Relaxed point defects in Ca3H2F4 (P-3m1)

Each is one defect in a periodic cell, named by the atoms that it adds and removes. Nearby atoms may have rearranged, and its site needn't be the most stable one. Unless it was free, the lattice is the bulk crystal's, which may come from another functional.

La in place of one Ca atom (Ca20F28H14La, charge -1, atomic moments summing to 0.8 μB), relaxed in r2SCAN+rVV10:
63
Lattice="3.8265 0 -9.3574 1.9132 9.9415 0 9.5662 3.3138 0" pbc="T T T"
F 5.694 1.076 -8.555
F 11.486 4.413 -8.579
F 5.735 7.735 -8.563
F 9.565 7.728 -8.556
F 13.387 7.739 -8.579
F 7.654 4.466 -8.531
F 11.524 11.016 -8.528
H 5.747 3.318 -7.034
H 9.573 3.317 -7.03
H 7.653 6.643 -7.028
H 11.474 6.628 -7.033
H 5.73 9.927 -7.025
H 9.562 9.945 -7.03
H 13.408 9.929 -7.022
Ca 3.83 4.437 -6.287
Ca 11.468 4.405 -6.287
Ca 7.665 11.039 -6.283
Ca 7.657 4.424 -6.239
Ca 5.743 7.727 -6.247
Ca 9.56 7.733 -6.244
Ca 11.481 11.044 -6.24
F 3.827 2.212 -5.547
F 7.68 2.228 -5.496
F 5.774 5.534 -5.493
F 9.545 5.543 -5.497
F 7.65 8.809 -5.492
F 11.453 8.847 -5.505
F 13.394 12.118 -5.498
F 11.357 4.345 -4.023
F 3.831 4.561 -4.024
F 7.773 10.978 -4.018
F 7.655 4.414 -3.879
F 5.735 7.733 -3.883
F 9.571 7.737 -3.884
F 11.478 11.041 -3.887
Ca 5.727 5.526 -3.104
Ca 9.572 5.51 -3.106
Ca 3.817 8.849 -3.105
Ca 7.66 8.844 -3.108
Ca 11.496 8.832 -3.106
Ca 9.555 12.136 -3.106
La 3.824 2.211 -2.995
H 7.652 6.629 -2.35
H 1.873 3.337 -2.317
H 5.774 3.334 -2.316
H 9.559 3.303 -2.331
H 3.825 6.636 -2.329
H 5.742 9.898 -2.316
H 9.575 9.935 -2.33
F 9.525 5.539 -0.772
F 1.878 5.554 -0.767
F 5.772 5.55 -0.768
F 3.823 8.785 -0.77
F 7.656 8.792 -0.773
F 9.607 12.168 -0.774
F 3.827 2.203 -0.449
Ca 1.91 3.322 -0.012
Ca 5.743 3.313 -0.009
Ca 3.822 6.608 -0.004
Ca 7.65 6.627 0
Ca 1.931 9.942 -0.017
Ca 5.742 9.928 -0.009
Ca 9.552 9.958 -0.016

La in place of one Ca atom (Ca20F28H14La, charge -3), loosely relaxed in r2SCAN+rVV10:
63
Lattice="3.8265 0 -9.3574 1.9132 9.9415 0 9.5662 3.3138 0" pbc="T T T"
Ca 11.476 6.628 -9.353
F 11.498 4.412 -8.593
F 5.731 7.733 -8.565
F 9.559 7.733 -8.556
F 13.386 7.743 -8.591
F 5.664 1.063 -8.535
F 7.657 4.492 -8.496
F 11.544 10.996 -8.487
H 5.756 3.321 -7.053
H 11.463 6.631 -7.052
H 9.584 3.32 -7.039
H 7.652 6.654 -7.042
H 5.72 9.908 -7.04
H 9.548 9.95 -7.034
H 13.418 9.915 -7.026
Ca 5.741 1.11 -6.297
Ca 3.845 4.42 -6.312
Ca 11.475 4.4 -6.311
Ca 5.74 7.725 -6.255
Ca 9.552 7.743 -6.253
Ca 7.663 4.419 -6.238
Ca 11.477 11.043 -6.236
F 3.819 2.212 -5.622
F 7.699 2.24 -5.519
F 5.798 5.537 -5.53
F 9.534 5.564 -5.532
F 7.638 8.793 -5.525
F 11.439 8.849 -5.549
F 13.393 12.093 -5.526
F 11.276 4.302 -4.101
F 3.834 4.662 -4.105
F 7.859 10.93 -4.092
F 7.683 4.432 -3.891
F 5.731 7.699 -3.899
F 9.554 7.768 -3.9
F 11.478 11.032 -3.901
Ca 5.698 5.481 -3.094
Ca 9.622 5.507 -3.099
Ca 11.531 8.793 -3.096
Ca 3.829 8.893 -3.098
Ca 7.627 8.891 -3.102
Ca 9.511 12.124 -3.092
La 3.833 2.221 -2.971
H 7.652 6.631 -2.35
H 1.885 3.337 -2.344
H 5.773 3.33 -2.345
H 9.539 3.293 -2.337
H 3.828 6.656 -2.324
H 5.732 9.899 -2.341
H 9.594 9.925 -2.322
F 9.493 5.561 -0.758
F 3.821 8.736 -0.754
F 7.65 8.752 -0.758
F 9.648 12.191 -0.755
F 1.839 5.575 -0.743
F 5.806 5.571 -0.748
F 3.827 2.202 -0.267
Ca 0.049 0.012 -0.056
Ca 1.938 3.316 -0.092
Ca 5.725 3.298 -0.085
Ca 5.736 9.954 -0.085
Ca 9.52 9.978 -0.056
Ca 3.818 6.573 -0.033

La in place of one Ca atom (Ca20F28H14La, charge -2, atomic moments summing to 0.4 μB), loosely relaxed in r2SCAN+rVV10:
63
Lattice="3.8265 0 -9.3574 1.9132 9.9415 0 9.5662 3.3138 0" pbc="T T T"
Ca 11.487 6.632 -9.352
F 11.495 4.416 -8.579
F 5.732 7.742 -8.555
F 13.392 7.747 -8.59
F 5.681 1.066 -8.538
F 7.654 4.475 -8.493
F 9.564 7.727 -8.542
F 11.526 11.008 -8.497
H 5.752 3.316 -7.044
H 9.579 3.322 -7.029
H 7.648 6.65 -7.025
H 11.474 6.629 -7.036
H 5.726 9.921 -7.02
H 9.552 9.949 -7.015
H 13.412 9.928 -7.019
Ca 5.74 1.101 -6.284
Ca 3.838 4.431 -6.311
Ca 11.478 4.399 -6.291
Ca 7.659 4.426 -6.227
Ca 5.743 7.726 -6.24
Ca 9.556 7.739 -6.238
Ca 11.479 11.045 -6.229
F 3.825 2.223 -5.563
F 7.689 2.238 -5.502
F 5.775 5.526 -5.506
F 9.538 5.556 -5.507
F 7.647 8.807 -5.497
F 11.454 8.847 -5.52
F 13.392 12.113 -5.5
F 11.31 4.357 -4.051
F 3.828 4.542 -4.079
F 7.818 10.984 -4.045
F 7.657 4.411 -3.878
F 5.737 7.693 -3.89
F 9.57 7.746 -3.889
F 11.483 11.037 -3.888
Ca 5.686 5.494 -3.078
Ca 9.571 5.512 -3.096
Ca 11.538 8.81 -3.084
Ca 3.838 8.883 -3.101
Ca 7.638 8.876 -3.105
Ca 9.555 12.124 -3.091
La 3.828 2.194 -2.962
H 1.862 3.335 -2.343
H 5.786 3.324 -2.335
H 9.551 3.294 -2.329
H 7.648 6.63 -2.345
H 3.827 6.66 -2.337
H 5.739 9.871 -2.347
H 9.589 9.927 -2.326
F 9.516 5.55 -0.764
F 3.824 8.757 -0.756
F 7.649 8.778 -0.759
F 9.619 12.186 -0.757
F 1.843 5.586 -0.741
F 5.806 5.576 -0.742
F 3.828 2.18 -0.365
Ca 1.941 3.335 -0.068
Ca 5.719 3.325 -0.053
Ca 0.033 0.006 -0.031
Ca 3.819 6.579 -0.026
Ca 5.734 9.925 -0.023
Ca 9.528 9.979 -0.03

La in place of one Ca atom (Ca20F28H14La, atomic moments summing to 0.4 μB), relaxed in r2SCAN+rVV10:
63
Lattice="3.8265 0 -9.3574 1.9132 9.9415 0 9.5662 3.3138 0" pbc="T T T"
Ca 5.757 3.343 -9.355
Ca 11.494 6.625 -9.354
Ca 5.744 9.937 -9.355
Ca 9.548 3.343 -9.349
Ca 9.564 9.878 -9.296
F 5.72 1.085 -8.562
F 11.487 4.413 -8.571
F 5.742 7.746 -8.566
F 13.391 7.745 -8.602
F 11.488 11.037 -8.553
F 7.651 4.425 -8.528
F 9.571 7.707 -8.543
H 5.74 3.314 -7.029
H 9.564 3.315 -7.021
H 7.656 6.632 -7.02
H 11.487 6.623 -7.023
H 5.737 9.941 -7.008
H 9.56 9.937 -7.009
H 13.399 9.954 -7.037
Ca 11.462 4.399 -6.269
Ca 3.826 4.46 -6.321
Ca 7.667 11.034 -6.27
Ca 7.647 4.422 -6.226
Ca 5.75 7.73 -6.244
Ca 9.569 7.718 -6.229
Ca 11.481 11.045 -6.244
F 3.826 2.224 -5.524
F 7.661 2.211 -5.476
F 5.757 5.536 -5.485
F 9.56 5.517 -5.464
F 7.661 8.83 -5.467
F 11.459 8.849 -5.493
F 13.396 12.139 -5.475
F 3.822 4.502 -4.054
F 1.844 1.062 -3.911
F 7.632 4.406 -3.868
F 5.745 7.733 -3.877
F 9.575 7.72 -3.872
F 7.719 11.013 -3.912
F 11.488 11.037 -3.886
La 3.823 2.277 -3.052
Ca 5.709 5.531 -3.086
Ca 9.521 5.512 -3.109
Ca 3.825 8.802 -3.114
Ca 7.669 8.807 -3.113
Ca 11.5 8.84 -3.089
Ca 9.607 12.142 -3.115
H 1.853 3.313 -2.331
H 5.8 3.313 -2.324
H 9.571 3.305 -2.33
H 3.825 6.633 -2.334
H 7.651 6.623 -2.339
H 5.741 9.93 -2.314
H 9.562 9.941 -2.335
F 9.573 5.523 -0.788
F 1.869 5.564 -0.758
F 5.787 5.556 -0.759
F 3.837 8.819 -0.787
F 7.643 8.831 -0.788
F 9.558 12.167 -0.791
F 3.825 2.104 -0.63
Ca 3.824 6.599 -0.008
Ca 9.555 9.97 -0.005
